Relaxed structures: R-3m SrNiF6(10-10) on P-421m BaSe3(100)

2 cells of SrNiF6(10-10) on 3 of BaSe3(100), with [1-210] along [010]; the film is strained by +3.8% and −3.9% in the plane and +0.3% along its normal. The learned potential PET-MAD placed the film on the substrate, for up to three pairs of terminations. DFT then relaxed up to 6 Å on each side of the interface, with the rest of the substrate held and the rest of the film rigid, and the same atoms of each slab alone.

The interface (21 Ba, 108 F, 18 Ni, 63 Se and 18 Sr atoms), relaxed in r2SCAN+rVV10:
228
Lattice="0 7.3075 0 -12.6858 0 0 0 0 60.48" pbc="T T F"
Se -10.578 2.006 7.738
Se -6.35 2.006 7.738
Se -2.121 2.006 7.738
Se -11.907 3.45 9.037
Se -7.679 3.45 9.037
Se -3.45 3.45 9.037
Ba -12.663 0.088 9.44
Ba -8.434 0.088 9.44
Ba -4.206 0.088 9.44
Se -10.606 4.957 10.433
Se -6.377 4.957 10.433
Se -2.148 4.957 10.433
Se -10.513 1.46 11.519
Se -6.284 1.46 11.519
Se -2.055 1.46 11.519
Ba -12.669 3.712 12.834
Ba -8.441 3.712 12.834
Ba -4.212 3.712 12.834
Se -9.19 0.042 12.916
Se -4.962 0.042 12.916
Se -0.733 0.042 12.916
Se -10.513 5.91 14.26
Se -6.285 5.91 14.26
Se -2.056 5.91 14.26
Se -10.63 2.256 15.119
Se -6.401 2.256 15.119
Se -2.172 2.256 15.119
Ba -8.457 0 16.516
Ba -4.229 0 16.516
Ba 0 0 16.516
Se -11.961 3.654 16.516
Se -7.733 3.654 16.516
Se -3.504 3.654 16.516
Se -10.63 5.051 17.914
Se -6.401 5.051 17.914
Se -2.172 5.051 17.914
Se -10.513 1.397 18.772
Se -6.285 1.397 18.772
Se -2.056 1.397 18.772
Se -9.182 0 20.17
Se -4.953 0 20.17
Se -0.724 0 20.17
Ba -8.457 3.654 20.17
Ba -4.229 3.654 20.17
Ba 0 3.654 20.17
Se -10.513 5.91 21.567
Se -6.285 5.91 21.567
Se -2.056 5.91 21.567
Se -10.63 2.256 22.426
Se -6.401 2.256 22.426
Se -2.172 2.256 22.426
Ba -8.457 0 23.824
Ba -4.229 0 23.824
Ba 0 0 23.824
Se -11.961 3.654 23.824
Se -7.733 3.654 23.824
Se -3.504 3.654 23.824
Se -10.63 5.051 25.221
Se -6.401 5.051 25.221
Se -2.172 5.051 25.221
Se -10.513 1.397 26.08
Se -6.285 1.397 26.08
Se -2.056 1.397 26.08
Se -9.175 0.002 27.467
Ba -4.245 3.646 27.459
Ba -0.009 3.64 27.489
Ba -8.488 3.656 27.461
Se -4.961 7.292 27.47
Se -0.732 7.295 27.481
Se -6.285 5.943 28.917
Se -2.048 5.919 28.918
Se -10.511 5.944 28.951
Se -6.449 2.248 29.67
Se -2.228 2.269 29.714
Se -10.623 2.238 29.843
Se -3.581 3.613 31.146
Se -7.653 3.696 31.107
Se -11.688 3.977 31.051
Ba -4.25 0.071 31.203
Ba -8.406 0.041 31.332
Ba -0.068 0.009 31.266
Se -6.279 4.807 32.515
Se -2.369 4.929 32.538
F -6.295 0.737 32.626
F -0.32 2.223 32.555
Se -10.44 4.879 32.716
F -2.135 0.363 32.871
F -8.532 2.06 33.415
F -12.325 0.223 33.875
F -8.519 7.037 33.884
Ni -1.016 1.468 34.054
F -2.394 2.6 34.066
Ni -7.297 1.03 34.316
F -6.166 2.386 34.639
F -12.557 2.518 35.107
F -6.111 7.185 35.072
Sr -10.418 1.25 35.177
Sr -4.069 1.312 35.301
F -8.244 4.841 35.381
F -1.901 4.946 35.377
F -1.704 0.668 35.508
F -8.145 1.314 35.926
F -10.513 6.097 35.945
F -10.415 3.615 36.039
F -4.192 3.733 35.971
F -4.043 6.193 36.096
Ni -9.361 4.907 36.752
Ni -3.009 4.877 36.769
Sr -12.555 4.686 36.988
Sr -6.215 5.008 37.007
F -2.036 3.499 37.396
F -8.361 6.228 37.442
F -10.283 1.226 37.527
F -3.872 1.244 37.574
F -8.303 3.704 37.55
F -1.918 6.036 37.579
F -6.124 0.011 38.148
F -6.112 2.47 38.145
F -12.471 7.296 38.149
F -12.494 2.442 38.171
F -4.051 4.843 38.221
F -10.414 4.926 38.19
Ni -11.42 1.215 38.927
Ni -5.071 1.234 38.934
Sr -8.236 1.252 39.004
Sr -1.883 1.179 39.089
F -12.496 4.877 39.543
F -6.151 4.888 39.544
F -10.397 2.477 39.648
F -4.054 2.477 39.648
F -10.397 7.273 39.638
F -4.054 7.273 39.638
F -8.235 3.626 40.275
F -1.892 3.626 40.275
F -8.232 6.136 40.283
F -1.889 6.136 40.283
F -12.441 1.22 40.387
F -6.099 1.22 40.387
Sr -10.371 4.878 40.982
Ni -7.2 4.878 40.979
Sr -4.028 4.878 40.982
Ni -0.857 4.878 40.979
F -8.297 1.228 41.573
F -1.954 1.228 41.573
F -12.512 3.619 41.678
F -6.169 3.619 41.678
F -12.511 6.13 41.687
F -6.169 6.13 41.687
F -10.347 2.482 42.323
F -4.004 2.482 42.323
F -10.349 7.28 42.314
F -4.006 7.28 42.314
F -8.213 4.874 42.426
F -1.87 4.874 42.426
Sr -12.485 1.224 43.022
Ni -9.314 1.224 43.019
Sr -6.142 1.224 43.022
Ni -2.971 1.224 43.019
F -10.412 4.881 43.613
F -4.069 4.881 43.613
F -8.283 2.477 43.727
F -1.94 2.477 43.727
F -8.283 7.273 43.717
F -1.94 7.273 43.717
F -12.463 3.626 44.354
F -6.12 3.626 44.354
F -12.461 6.136 44.363
F -6.118 6.136 44.363
F -10.327 1.22 44.466
F -3.984 1.22 44.466
Ni -11.428 4.878 45.058
Sr -8.257 4.878 45.061
Ni -5.085 4.878 45.058
Sr -1.914 4.878 45.061
F -12.526 1.228 45.652
F -6.183 1.228 45.652
F -10.397 3.619 45.757
F -4.054 3.619 45.757
F -10.397 6.13 45.766
F -4.054 6.13 45.766
F -8.232 2.482 46.402
F -1.889 2.482 46.402
F -8.235 7.28 46.394
F -1.892 7.28 46.394
F -12.441 4.874 46.505
F -6.099 4.874 46.505
Sr -10.371 1.223 47.113
Ni -7.197 1.223 47.092
Sr -4.029 1.223 47.113
Ni -0.854 1.223 47.092
F -12.493 2.458 47.817
F -6.15 2.458 47.817
F -8.246 4.898 47.805
F -1.904 4.898 47.805
F -12.491 7.287 47.795
F -6.148 7.287 47.795
F -8.244 1.212 48.519
F -1.901 1.212 48.519
F -10.339 3.647 48.461
F -3.996 3.647 48.461
F -10.337 6.134 48.499
F -3.995 6.134 48.499
Sr -12.466 4.879 49.133
Sr -6.123 4.879 49.133
Ni -9.327 4.877 49.232
Ni -2.984 4.877 49.232
F -10.43 1.252 49.808
F -4.087 1.252 49.808
F -8.281 3.644 49.969
F -1.939 3.644 49.969
F -8.283 6.091 50.008
F -1.94 6.091 50.008
F -12.479 2.515 50.595
F -6.136 2.515 50.595
F -10.426 4.853 50.601
F -4.083 4.853 50.601
F -12.478 7.271 50.554
F -6.135 7.271 50.554
Sr -8.276 1.224 51.042
Sr -1.933 1.224 51.042
Ni -11.437 1.228 51.29
Ni -5.094 1.228 51.29
F -10.352 0.012 51.956
F -4.009 0.012 51.956
F -10.35 2.414 52.006
F -4.007 2.414 52.006
F -12.552 1.205 52.661
F -6.209 1.205 52.661

The strained slab of R-3m SrNiF6(10-10) alone (108 F, 18 Ni and 18 Sr atoms), relaxed in r2SCAN+rVV10:
144
Lattice="0 7.3075 0 -12.6858 0 0 0 0 33.6" pbc="T T F"
F -12.446 1.241 7.207
F -6.103 1.241 7.207
F -8.284 0.031 7.895
F -1.941 0.031 7.895
F -8.283 2.444 7.906
F -1.94 2.444 7.906
Ni -7.201 1.234 8.587
Ni -0.858 1.234 8.587
Sr -10.355 1.236 8.788
Sr -4.013 1.236 8.788
F -8.194 4.895 9.242
F -1.851 4.895 9.242
F -12.488 2.503 9.302
F -6.145 2.503 9.302
F -12.487 7.269 9.292
F -6.144 7.269 9.292
F -10.338 3.667 9.844
F -3.995 3.667 9.844
F -10.337 6.119 9.855
F -3.994 6.119 9.855
F -8.216 1.228 10.064
F -1.874 1.228 10.064
Ni -9.292 4.889 10.606
Ni -2.95 4.889 10.606
Sr -12.492 4.89 10.683
Sr -6.149 4.89 10.683
F -10.396 1.243 11.301
F -4.053 1.243 11.301
F -8.28 3.647 11.354
F -1.937 3.647 11.354
F -8.279 6.124 11.366
F -1.936 6.124 11.366
F -12.487 0.001 12.025
F -6.144 0.001 12.025
F -12.487 2.481 12.034
F -6.144 2.481 12.034
F -10.379 4.883 12.026
F -4.036 4.883 12.026
Ni -11.438 1.238 12.73
Sr -8.263 1.238 12.694
Ni -5.095 1.238 12.73
Sr -1.92 1.238 12.694
F -12.504 4.897 13.332
F -6.161 4.897 13.332
F -10.402 2.491 13.428
F -4.06 2.491 13.428
F -10.403 7.287 13.418
F -4.06 7.287 13.418
F -8.24 3.641 14.055
F -1.897 3.641 14.055
F -8.238 6.15 14.063
F -1.895 6.15 14.063
F -12.447 1.234 14.167
F -6.104 1.234 14.167
Sr -10.376 4.892 14.762
Ni -7.205 4.892 14.759
Sr -4.033 4.892 14.762
Ni -0.862 4.892 14.759
F -8.303 1.242 15.353
F -1.96 1.242 15.353
F -12.517 3.633 15.458
F -6.174 3.633 15.458
F -12.517 6.145 15.467
F -6.174 6.145 15.467
F -10.352 2.496 16.103
F -4.009 2.496 16.103
F -10.354 7.294 16.095
F -4.011 7.294 16.095
F -8.218 4.888 16.206
F -1.875 4.888 16.206
Sr -12.491 1.238 16.802
Ni -9.319 1.238 16.799
Sr -6.148 1.238 16.802
Ni -2.976 1.238 16.799
F -10.417 4.896 17.393
F -4.074 4.896 17.393
F -8.288 2.491 17.507
F -1.945 2.491 17.507
F -8.288 7.287 17.497
F -1.945 7.287 17.497
F -12.468 3.641 18.134
F -6.125 3.641 18.134
F -12.466 6.15 18.143
F -6.123 6.15 18.143
F -10.332 1.234 18.246
F -3.99 1.234 18.246
Ni -11.434 4.892 18.838
Sr -8.262 4.892 18.841
Ni -5.091 4.892 18.838
Sr -1.919 4.892 18.841
F -12.531 1.242 19.432
F -6.188 1.242 19.432
F -10.403 3.633 19.537
F -4.06 3.633 19.537
F -10.402 6.145 19.547
F -4.06 6.145 19.547
F -8.238 2.496 20.182
F -1.895 2.496 20.182
F -8.24 7.294 20.174
F -1.897 7.294 20.174
F -12.447 4.888 20.286
F -6.104 4.888 20.286
Sr -10.377 1.237 20.893
Ni -7.202 1.238 20.872
Sr -4.034 1.237 20.893
Ni -0.859 1.238 20.872
F -12.498 2.472 21.598
F -6.155 2.472 21.598
F -8.252 4.912 21.585
F -1.909 4.912 21.585
F -12.496 7.301 21.575
F -6.154 7.301 21.575
F -10.344 3.661 22.241
F -4.001 3.661 22.241
F -8.249 1.226 22.299
F -1.906 1.226 22.299
F -10.343 6.148 22.279
F -4 6.148 22.279
Sr -12.471 4.893 22.913
Sr -6.128 4.893 22.913
Ni -9.333 4.892 23.012
Ni -2.99 4.892 23.012
F -10.435 1.266 23.588
F -4.092 1.266 23.588
F -8.287 3.658 23.749
F -1.944 3.658 23.749
F -8.288 6.105 23.788
F -1.946 6.105 23.788
F -12.483 7.285 24.335
F -6.14 7.285 24.335
F -12.484 2.53 24.375
F -6.141 2.53 24.375
F -10.431 4.867 24.381
F -4.088 4.867 24.381
Sr -8.282 1.238 24.822
Sr -1.939 1.238 24.822
Ni -11.442 1.242 25.07
Ni -5.099 1.242 25.07
F -10.357 0.026 25.736
F -4.014 0.026 25.736
F -10.355 2.428 25.787
F -4.012 2.428 25.787
F -12.557 1.22 26.441
F -6.214 1.22 26.441
